Relaxed structures from a DFT study of the Re vacancy at the I2 stacking fault on (0001) in Re (P63/mmc)

They can include metastable forms and reference structures, such as a clean host or a free molecule. Learned potentials proposed many of the starting structures, and made any amorphous part.

A guest at one site (Re143), relaxed in r2SCAN:
143
Lattice="8.2762 -4.7783 0 0 9.5565 0 -1.3794 -0.7964 26.7764" pbc="T T T"
Re 4.148 -2.384 0
Re 6.894 -2.384 0.002
Re 0.009 0.005 0
Re 2.756 0.006 0.001
Re 5.522 -0.006 0.002
Re 1.383 2.384 0.001
Re 4.146 2.394 -0.001
Re 6.892 2.394 0.001
Re 0.01 4.784 0
Re 2.756 4.786 0.002
Re 5.519 4.772 0.001
Re 1.382 7.163 0.002
Re 6.894 -3.982 2.203
Re 2.756 -1.595 2.205
Re 4.136 0.796 2.204
Re 6.895 0.794 2.213
Re -0.003 3.184 2.205
Re 2.757 3.184 2.204
Re 4.135 5.574 2.213
Re -0.002 7.962 2.203
Re 5.516 -1.594 2.274
Re 1.376 0.795 2.279
Re 5.516 3.184 2.275
Re 1.377 5.574 2.274
Re 4.125 -2.39 4.47
Re 6.903 -2.392 4.471
Re -0.008 -0.005 4.462
Re 2.77 -0.004 4.463
Re 5.515 0.014 4.468
Re 1.381 2.401 4.463
Re 4.134 2.387 4.472
Re 6.912 2.388 4.468
Re -0.007 4.768 4.47
Re 2.769 4.769 4.468
Re 5.524 4.792 4.468
Re 1.38 7.174 4.471
Re 5.519 -1.596 6.648
Re 1.376 0.795 6.586
Re 5.512 3.183 6.649
Re 1.377 5.578 6.648
Re 6.903 -3.986 6.741
Re 2.757 -1.585 6.74
Re 4.128 0.791 6.741
Re 6.894 0.795 6.715
Re 0.006 3.181 6.74
Re 2.749 3.18 6.741
Re 4.136 5.573 6.715
Re -0.001 7.971 6.741
Re 4.146 -2.388 8.913
Re 6.886 -2.382 8.921
Re 5.523 -0.004 8.913
Re 4.152 2.397 8.92
Re 6.893 2.389 8.914
Re 0.005 4.784 8.913
Re 2.758 4.785 8.913
Re 5.515 4.775 8.914
Re 1.381 7.155 8.921
Re 0.045 0.026 8.963
Re 2.716 0.027 8.961
Re 1.381 2.338 8.961
Re 6.899 -3.985 11.134
Re 2.755 -1.589 11.137
Re 4.134 0.796 11.135
Re 0.001 3.18 11.137
Re 2.756 3.182 11.135
Re -0.001 7.967 11.134
Re 5.525 -1.598 11.184
Re 6.897 0.794 11.15
Re 5.507 3.179 11.185
Re 1.378 5.584 11.184
Re 4.136 5.576 11.15
Re 5.501 -3.179 13.384
Re 1.381 -0.782 13.354
Re 4.123 -0.786 13.361
Re 6.882 -0.788 13.384
Re 0.013 1.587 13.354
Re 2.746 1.586 13.357
Re 5.536 1.599 13.384
Re 1.381 3.964 13.361
Re 4.153 3.994 13.384
Re 6.914 3.992 13.36
Re -0.003 6.353 13.384
Re 2.759 6.354 13.384
Re 4.138 -2.388 15.598
Re 6.907 -2.397 15.599
Re -0.004 -0.002 15.609
Re 2.756 -0.003 15.625
Re 5.512 -0.005 15.61
Re 1.375 2.388 15.625
Re 4.121 2.379 15.586
Re 6.893 2.392 15.611
Re 0.001 4.777 15.598
Re 2.752 4.776 15.61
Re 5.518 4.773 15.611
Re 1.378 7.181 15.599
Re 5.516 -3.181 17.842
Re 1.38 -0.794 17.842
Re 4.141 -0.798 17.846
Re 6.898 -0.794 17.842
Re 0.002 1.592 17.842
Re 2.763 1.595 17.839
Re 5.518 1.598 17.841
Re 1.379 3.985 17.846
Re 4.143 3.98 17.841
Re 6.901 3.984 17.846
Re 0.004 6.368 17.842
Re 2.761 6.371 17.842
Re 4.137 -2.39 20.085
Re 6.894 -2.389 20.06
Re -0.003 -0.002 20.089
Re 2.758 -0.001 20.056
Re 5.517 0 20.058
Re 1.378 2.389 20.056
Re 4.139 2.39 20.089
Re 6.896 2.387 20.055
Re -0.001 4.777 20.085
Re 2.758 4.778 20.058
Re 5.515 4.779 20.055
Re 1.378 7.165 20.06
Re 5.523 -3.186 22.31
Re 1.387 -0.797 22.311
Re 4.141 -0.79 22.309
Re 6.895 -0.798 22.311
Re 0.003 1.599 22.311
Re 2.758 1.592 22.31
Re 5.525 1.593 22.31
Re 1.386 3.982 22.309
Re 4.142 3.989 22.31
Re 6.896 3.981 22.311
Re 0.003 6.376 22.31
Re 2.757 6.37 22.311
Re 4.137 -2.39 24.506
Re -0.002 -0.001 24.502
Re 5.515 -0.001 24.549
Re 4.136 2.388 24.505
Re -0.002 4.778 24.506
Re 2.756 4.777 24.549
Re 6.895 -2.39 24.551
Re 2.757 -0.001 24.554
Re 1.377 2.388 24.554
Re 6.894 2.387 24.552
Re 5.514 4.777 24.552
Re 1.378 7.167 24.551

A guest at one site (Re143), relaxed in r2SCAN:
143
Lattice="8.2762 -4.7783 0 0 9.5565 0 -1.3794 -0.7964 26.7764" pbc="T T T"
Re 4.14 -2.388 0.035
Re 0.003 0.001 0.046
Re 4.14 2.39 0.035
Re 0.002 4.78 0.035
Re 6.885 -3.979 2.235
Re 2.752 -1.592 2.242
Re 5.526 -1.593 2.239
Re 1.386 0.8 2.233
Re 4.131 0.785 2.239
Re 6.888 0.803 2.238
Re -0.003 3.179 2.242
Re 2.746 3.185 2.239
Re 5.518 3.186 2.242
Re 1.383 5.582 2.239
Re 4.14 5.563 2.238
Re -0.004 7.952 2.235
Re 4.13 -2.384 4.43
Re 0.001 0.001 4.35
Re 4.147 2.394 4.431
Re 0.001 4.769 4.43
Re 6.897 -2.396 4.505
Re 2.752 0.004 4.506
Re 5.518 0.002 4.469
Re 1.38 2.381 4.506
Re 6.906 2.395 4.505
Re 2.76 4.778 4.469
Re 5.527 4.783 4.505
Re 1.373 7.172 4.505
Re 6.93 -4.003 6.741
Re 2.767 -1.598 6.7
Re 5.512 -1.596 6.689
Re 1.341 0.774 6.744
Re 4.137 0.799 6.69
Re 6.897 0.792 6.689
Re 0 3.195 6.7
Re 2.76 3.184 6.69
Re 5.506 3.179 6.701
Re 1.374 5.571 6.689
Re 4.135 5.577 6.689
Re -0.002 8.003 6.741
Re 4.138 -2.386 8.925
Re 6.868 -2.407 8.893
Re 2.761 0.037 8.894
Re 5.522 0.002 8.904
Re 1.413 2.373 8.894
Re 4.141 2.391 8.925
Re 6.93 2.375 8.893
Re 0.002 4.777 8.925
Re 2.762 4.781 8.904
Re 5.521 4.814 8.893
Re 1.35 7.152 8.893
Re 6.899 -3.982 11.142
Re 2.735 -1.577 11.136
Re 1.38 0.797 11.141
Re 0.002 3.158 11.136
Re 5.54 3.198 11.134
Re 0.001 7.966 11.142
Re 5.498 -1.582 11.151
Re 4.159 0.806 11.153
Re 6.895 0.775 11.152
Re 2.777 3.199 11.153
Re 1.379 5.553 11.151
Re 4.118 5.584 11.152
Re 5.53 -3.191 13.344
Re 2.748 1.586 13.333
Re 0.001 6.385 13.344
Re 1.387 -0.799 13.397
Re 4.138 -0.8 13.365
Re 6.904 -0.795 13.353
Re 0.001 1.601 13.397
Re 5.516 1.598 13.367
Re 1.376 3.984 13.365
Re 4.142 3.978 13.367
Re 6.892 3.979 13.377
Re 2.764 6.377 13.353
Re 4.137 -2.393 15.622
Re 6.893 -2.388 15.617
Re -0.004 -0.002 15.626
Re 2.757 0.004 15.615
Re 5.517 -0.001 15.623
Re 1.381 2.386 15.615
Re 4.132 2.386 15.622
Re 6.897 2.39 15.615
Re -0.004 4.779 15.622
Re 2.758 4.779 15.623
Re 5.518 4.778 15.615
Re 1.378 7.164 15.617
Re 5.521 -3.186 17.83
Re 1.383 -0.796 17.828
Re 4.142 -0.797 17.829
Re 0.002 1.596 17.828
Re 5.517 1.593 17.825
Re 1.381 3.986 17.829
Re 4.138 3.981 17.825
Re 0.002 6.374 17.83
Re 6.899 -0.795 17.854
Re 2.759 1.593 17.859
Re 6.897 3.982 17.857
Re 2.761 6.372 17.854
Re 4.139 -2.388 20.078
Re 6.895 -2.395 20.08
Re 0.002 0.001 20.071
Re 2.756 -0.005 20.079
Re 5.512 0.002 20.08
Re 1.373 2.389 20.079
Re 4.142 2.391 20.079
Re 6.895 2.384 20.08
Re 0.001 4.778 20.078
Re 2.758 4.773 20.08
Re 5.512 4.779 20.08
Re 1.374 7.168 20.08
Re 5.519 -3.185 22.32
Re 1.381 -0.794 22.324
Re 4.141 -0.796 22.317
Re 6.899 -0.795 22.281
Re 0.003 1.593 22.324
Re 2.76 1.594 22.279
Re 5.52 1.594 22.321
Re 1.381 3.984 22.317
Re 4.14 3.983 22.321
Re 6.899 3.983 22.273
Re 0.002 6.372 22.32
Re 2.761 6.372 22.281
Re 4.13 -2.394 24.547
Re 6.895 -2.384 24.546
Re 2.757 0.004 24.545
Re 5.519 -0.005 24.546
Re 1.382 2.385 24.545
Re 4.129 2.384 24.547
Re 6.893 2.394 24.547
Re -0.008 4.774 24.547
Re 2.755 4.783 24.546
Re 5.52 4.773 24.547
Re 1.383 7.163 24.546
Re -0.007 -0.004 24.551
Re 5.521 -3.183 26.753
Re 1.383 -0.796 26.752
Re 4.141 -0.795 26.767
Re 0.002 1.595 26.752
Re 5.519 1.595 26.752
Re 1.381 3.984 26.767
Re 4.14 3.982 26.752
Re 0.003 6.373 26.753

A guest at one site (Re143), relaxed in r2SCAN:
143
Lattice="8.2762 -4.7783 0 0 9.5565 0 -1.3794 -0.7964 26.7764" pbc="T T T"
Re 6.903 -2.389 0.007
Re 2.769 -0.001 0
Re 5.518 0.01 0.004
Re 8.273 -0.006 0.006
Re 1.384 2.399 0
Re 4.139 2.39 0.009
Re 6.909 2.39 0.006
Re 2.767 4.774 0.004
Re 5.524 4.788 0.006
Re 8.273 4.776 0
Re 1.382 7.172 0.007
Re 4.131 7.168 0.006
Re 1.376 0.794 2.14
Re 5.521 -1.597 2.211
Re 6.895 0.796 2.243
Re 5.509 3.18 2.211
Re 1.378 5.58 2.211
Re 4.137 5.573 2.243
Re 6.902 -3.986 2.275
Re 2.756 -1.587 2.274
Re 4.129 0.792 2.275
Re 0.004 3.18 2.274
Re 2.75 3.18 2.275
Re -0.001 7.97 2.275
Re 4.145 -2.388 4.456
Re 6.894 -2.387 4.471
Re 0.034 0.02 4.5
Re 2.729 0.019 4.495
Re 5.522 -0.004 4.457
Re 1.381 2.353 4.495
Re 4.144 2.393 4.472
Re 6.892 2.39 4.456
Re 0.004 4.784 4.456
Re 2.757 4.784 4.457
Re 5.516 4.774 4.456
Re 1.38 7.164 4.471
Re 6.896 -4.02 6.683
Re 2.786 -1.572 6.683
Re 5.525 -1.601 6.699
Re 4.132 0.757 6.683
Re 6.893 0.794 6.686
Re 0.031 3.199 6.683
Re 2.722 3.2 6.683
Re 5.505 3.178 6.7
Re 1.376 5.585 6.699
Re 4.134 5.573 6.686
Re -0.033 7.983 6.683
Re 4.146 -2.389 8.904
Re 6.907 -2.393 8.894
Re 0.026 0.015 8.871
Re 2.735 0.015 8.876
Re 5.524 -0.004 8.904
Re 1.381 2.361 8.876
Re 4.132 2.385 8.894
Re 6.892 2.388 8.905
Re 0.005 4.785 8.904
Re 2.759 4.786 8.904
Re 5.514 4.775 8.905
Re 1.381 7.178 8.894
Re 6.903 -3.985 11.12
Re 2.757 -1.585 11.121
Re 4.129 0.794 11.121
Re 0.006 3.18 11.121
Re 2.753 3.179 11.121
Re 0.001 7.971 11.12
Re 5.526 -1.598 11.15
Re 1.379 0.796 11.22
Re 6.897 0.796 11.152
Re 5.507 3.18 11.15
Re 1.379 5.584 11.15
Re 4.138 5.574 11.152
Re 5.519 -3.187 13.37
Re 1.379 -0.801 13.369
Re 4.138 -0.796 13.363
Re 6.9 -0.797 13.367
Re -0.005 1.594 13.369
Re 2.764 1.596 13.371
Re 5.516 1.591 13.369
Re 1.379 3.982 13.363
Re 4.136 3.981 13.369
Re 6.898 3.982 13.361
Re 0 6.373 13.37
Re 2.76 6.374 13.367
Re 4.137 -2.39 15.627
Re 6.892 -2.389 15.621
Re -0.002 -0.001 15.626
Re 2.757 -0.001 15.613
Re 5.515 -0.003 15.616
Re 1.377 2.388 15.613
Re 4.138 2.389 15.632
Re 6.893 2.389 15.615
Re -0.002 4.778 15.627
Re 2.755 4.778 15.616
Re 5.516 4.775 15.615
Re 1.377 7.163 15.621
Re 5.521 -3.186 17.841
Re 1.383 -0.796 17.841
Re 4.14 -0.793 17.84
Re 6.898 -0.796 17.842
Re 0.002 1.595 17.841
Re 2.759 1.593 17.843
Re 5.522 1.592 17.841
Re 1.383 3.982 17.84
Re 4.139 3.986 17.841
Re 6.897 3.982 17.842
Re 0.001 6.374 17.841
Re 2.76 6.372 17.842
Re 4.137 -2.39 20.064
Re 6.896 -2.391 20.09
Re -0.001 -0.001 20.059
Re 2.757 -0.001 20.091
Re 5.515 -0.002 20.085
Re 1.378 2.388 20.091
Re 4.137 2.389 20.064
Re 6.895 2.388 20.09
Re -0.001 4.778 20.064
Re 2.756 4.777 20.085
Re 5.516 4.777 20.09
Re 1.377 7.167 20.09
Re 5.517 -3.182 22.313
Re 1.38 -0.792 22.311
Re 4.142 -0.799 22.313
Re 6.904 -0.792 22.311
Re 0.004 1.591 22.311
Re 2.765 1.596 22.31
Re 5.516 1.596 22.312
Re 1.379 3.987 22.313
Re 4.14 3.979 22.312
Re 6.903 3.985 22.312
Re 0.003 6.369 22.313
Re 2.766 6.375 22.311
Re 6.894 -2.391 24.532
Re 2.757 0 24.532
Re 5.516 -0.002 24.541
Re 1.379 2.388 24.532
Re 6.894 2.387 24.531
Re 2.756 4.778 24.541
Re 5.514 4.777 24.531
Re 1.376 7.166 24.532
Re 4.136 -2.39 24.576
Re -0.003 -0.002 24.589
Re 4.136 2.388 24.576
Re -0.002 4.777 24.576

A guest at one site (Re143), relaxed in r2SCAN:
143
Lattice="8.2762 -4.7783 0 0 9.5565 0 -1.3794 -0.7964 26.7764" pbc="T T T"
Re 6.898 -2.387 0.008
Re 0.033 0.019 0.042
Re 2.732 0.021 0.037
Re 1.384 2.355 0.037
Re 4.145 2.393 0.008
Re 1.382 7.168 0.008
Re 6.895 -4.023 2.226
Re 2.782 -1.569 2.227
Re 5.523 -1.599 2.225
Re 4.13 0.756 2.226
Re 6.895 0.792 2.227
Re 0.032 3.194 2.227
Re 2.719 3.198 2.226
Re 5.503 3.177 2.225
Re 1.376 5.583 2.225
Re 4.134 5.575 2.227
Re -0.036 7.983 2.226
Re 6.898 -2.39 4.441
Re 0.034 0.02 4.407
Re 2.726 0.02 4.412
Re 1.381 2.351 4.412
Re 4.141 2.391 4.44
Re 1.379 7.169 4.441
Re 4.144 -2.387 4.452
Re 5.52 -0.005 4.453
Re 6.893 2.39 4.453
Re 0.004 4.782 4.452
Re 2.756 4.783 4.453
Re 5.516 4.774 4.453
Re 6.901 -3.988 6.646
Re 2.756 -1.588 6.646
Re 4.129 0.791 6.647
Re 0.003 3.181 6.646
Re 2.75 3.18 6.647
Re -0.003 7.97 6.646
Re 5.523 -1.598 6.694
Re 6.896 0.795 6.679
Re 5.507 3.179 6.694
Re 1.377 5.582 6.694
Re 4.136 5.574 6.679
Re 1.377 0.795 6.778
Re 4.134 -2.389 8.898
Re 6.9 -2.388 8.893
Re -0.005 -0.003 8.903
Re 2.766 -0.003 8.902
Re 5.516 0.007 8.896
Re 1.381 2.397 8.902
Re 4.139 2.39 8.895
Re 6.906 2.39 8.896
Re -0.002 4.774 8.898
Re 2.764 4.773 8.896
Re 5.523 4.785 8.896
Re 1.382 7.17 8.893
Re 5.516 -1.592 11.133
Re 1.38 0.797 11.12
Re 5.518 3.186 11.134
Re 1.38 5.573 11.133
Re 6.895 -3.982 11.163
Re 2.758 -1.593 11.165
Re 4.14 0.798 11.163
Re 6.897 0.795 11.151
Re 0 3.185 11.165
Re 2.761 3.186 11.163
Re 4.137 5.576 11.151
Re -0.002 7.962 11.163
Re 5.517 -3.182 13.373
Re 1.379 -0.794 13.373
Re 4.141 -0.796 13.376
Re 6.895 -0.798 13.374
Re 0.002 1.591 13.373
Re 2.76 1.593 13.375
Re 5.521 1.596 13.373
Re 1.381 3.985 13.376
Re 4.142 3.984 13.373
Re 6.894 3.98 13.377
Re 0.003 6.369 13.373
Re 2.756 6.371 13.374
Re 4.136 -2.391 15.621
Re 6.897 -2.391 15.631
Re -0.002 -0.001 15.615
Re 2.758 -0.002 15.633
Re 5.516 0 15.628
Re 1.377 2.39 15.633
Re 4.136 2.388 15.619
Re 6.896 2.388 15.632
Re -0.002 4.777 15.621
Re 2.758 4.777 15.628
Re 5.516 4.778 15.632
Re 1.378 7.168 15.631
Re 1.38 -0.793 17.85
Re 4.142 -0.798 17.849
Re 6.901 -0.793 17.848
Re 0.004 1.592 17.85
Re 2.763 1.595 17.848
Re 5.517 1.595 17.849
Re 1.38 3.986 17.849
Re 4.14 3.98 17.849
Re 6.899 3.983 17.849
Re 2.763 6.373 17.848
Re 5.519 -3.183 17.85
Re 0.003 6.37 17.85
Re 4.137 -2.39 20.104
Re 6.895 -2.391 20.076
Re -0.002 -0.001 20.118
Re 2.759 0 20.075
Re 5.517 -0.001 20.085
Re 1.38 2.389 20.075
Re 4.136 2.388 20.104
Re 6.895 2.388 20.075
Re -0.001 4.777 20.104
Re 2.758 4.779 20.085
Re 5.515 4.778 20.075
Re 1.377 7.167 20.076
Re 5.522 -3.184 22.322
Re 1.387 -0.796 22.315
Re 4.138 -0.789 22.32
Re 6.895 -0.801 22.321
Re 0.004 1.6 22.315
Re 2.761 1.594 22.324
Re 5.528 1.594 22.32
Re 1.386 3.978 22.32
Re 4.144 3.99 22.32
Re 6.894 3.98 22.315
Re 0.003 6.374 22.322
Re 2.754 6.372 22.321
Re 4.141 -2.393 24.537
Re -0.003 -0.001 24.464
Re 4.129 2.384 24.536
Re -0.002 4.783 24.537
Re 6.899 -2.396 24.583
Re 2.749 -0.004 24.583
Re 5.516 -0.001 24.552
Re 1.371 2.383 24.583
Re 6.896 2.396 24.584
Re 2.757 4.777 24.552
Re 5.523 4.774 24.584
Re 1.375 7.173 24.583
Re 2.765 -3.184 26.771
Re 4.143 -0.8 26.771
Re 5.516 1.592 26.771
Re -1.375 3.987 26.771
Re 1.379 3.988 26.771
Re 4.137 3.98 26.771

A guest at one site (Re143), relaxed in r2SCAN:
143
Lattice="8.2762 -4.7783 0 0 9.5565 0 -1.3794 -0.7964 26.7764" pbc="T T T"
Re 4.134 -2.383 -0.001
Re 4.151 2.397 0
Re 0.003 4.772 -0.001
Re 6.923 -4.002 2.185
Re 2.756 -1.594 2.213
Re 5.512 -1.593 2.225
Re 1.346 0.777 2.177
Re 4.139 0.797 2.226
Re 6.897 0.791 2.227
Re -0.002 3.184 2.213
Re 2.76 3.186 2.226
Re 5.511 3.182 2.213
Re 1.376 5.57 2.225
Re 4.134 5.578 2.227
Re -0.005 7.997 2.185
Re 6.9 -2.395 4.417
Re 2.751 0.004 4.415
Re 5.518 0 4.446
Re 1.379 2.38 4.415
Re 6.903 2.395 4.416
Re 2.759 4.778 4.446
Re 5.526 4.781 4.416
Re 1.375 7.173 4.417
Re 4.134 -2.386 4.454
Re 0 0 4.527
Re 4.145 2.393 4.456
Re 0 4.773 4.454
Re 6.89 -3.982 6.684
Re 2.756 -1.594 6.676
Re 5.521 -1.595 6.678
Re 1.381 0.797 6.684
Re 4.132 0.789 6.678
Re 6.891 0.801 6.678
Re -0.003 3.184 6.676
Re 2.75 3.184 6.678
Re 5.514 3.183 6.677
Re 1.379 5.578 6.678
Re 4.139 5.568 6.678
Re -0.003 7.958 6.684
Re 4.139 -2.388 8.89
Re 6.899 -2.387 8.907
Re 0.001 0 8.878
Re 2.761 0.001 8.909
Re 5.519 0 8.901
Re 1.381 2.391 8.909
Re 4.14 2.39 8.889
Re 6.897 2.39 8.909
Re 0.001 4.778 8.89
Re 2.759 4.779 8.901
Re 5.518 4.778 8.909
Re 1.383 7.168 8.907
Re 6.897 -3.981 11.154
Re 2.759 -1.592 11.153
Re 5.515 -1.595 11.155
Re 1.38 0.796 11.154
Re 4.14 0.796 11.154
Re 6.896 0.796 11.155
Re 0.001 3.185 11.153
Re 2.759 3.187 11.154
Re 5.514 3.183 11.153
Re 1.376 5.574 11.155
Re 4.138 5.574 11.155
Re 0.001 7.963 11.154
Re 5.519 -3.187 13.385
Re 1.38 -0.796 13.385
Re 4.138 -0.797 13.38
Re 6.897 -0.797 13.365
Re 0.001 1.593 13.385
Re 2.759 1.593 13.366
Re 5.518 1.593 13.384
Re 1.379 3.982 13.38
Re 4.138 3.982 13.384
Re 6.895 3.981 13.358
Re -0.001 6.373 13.385
Re 2.758 6.372 13.365
Re 4.134 -2.392 15.632
Re 6.895 -2.387 15.631
Re -0.003 -0.002 15.634
Re 2.757 0.002 15.63
Re 5.519 -0.003 15.631
Re 1.381 2.387 15.63
Re 4.132 2.386 15.632
Re 6.895 2.392 15.631
Re -0.004 4.776 15.632
Re 2.757 4.781 15.631
Re 5.519 4.775 15.631
Re 1.38 7.164 15.631
Re 5.522 -3.184 17.836
Re 1.383 -0.795 17.835
Re 4.14 -0.796 17.848
Re 0.003 1.595 17.835
Re 5.518 1.594 17.835
Re 1.381 3.984 17.848
Re 4.139 3.982 17.835
Re 0.004 6.374 17.836
Re 6.899 -0.796 17.875
Re 2.761 1.594 17.873
Re 6.899 3.983 17.891
Re 2.76 6.372 17.875
Re 4.144 -2.389 20.091
Re 6.895 -2.394 20.097
Re 0.007 0.004 20.088
Re 2.753 -0.009 20.093
Re 5.511 0.006 20.092
Re 1.369 2.389 20.093
Re 4.139 2.39 20.096
Re 6.895 2.381 20.088
Re 0.003 4.784 20.091
Re 2.761 4.77 20.092
Re 5.509 4.781 20.088
Re 1.374 7.168 20.097
Re 6.899 3.983 22.217
Re 4.14 -0.796 22.321
Re 6.899 -0.803 22.297
Re 2.769 1.599 22.296
Re 1.381 3.983 22.321
Re 2.754 6.376 22.297
Re 5.521 -3.191 22.354
Re 1.375 -0.79 22.355
Re 0.003 1.586 22.355
Re 5.527 1.599 22.353
Re 4.148 3.987 22.353
Re -0.003 6.377 22.354
Re 4.131 -2.392 24.545
Re 2.76 0.003 24.544
Re 5.52 -0.005 24.544
Re 1.383 2.389 24.544
Re -0.006 4.774 24.545
Re 2.756 4.783 24.544
Re 6.895 -2.389 24.555
Re -0.035 -0.02 24.591
Re 4.131 2.385 24.555
Re 6.894 2.426 24.586
Re 5.548 4.757 24.586
Re 1.379 7.166 24.555
Re 5.496 -3.21 26.768
Re 1.381 -0.755 26.768
Re 4.143 -0.797 26.768
Re 0.037 1.573 26.768
Re 5.557 1.581 26.768
Re 1.382 3.986 26.768
Re 4.148 4.022 26.768
Re -0.032 6.364 26.768
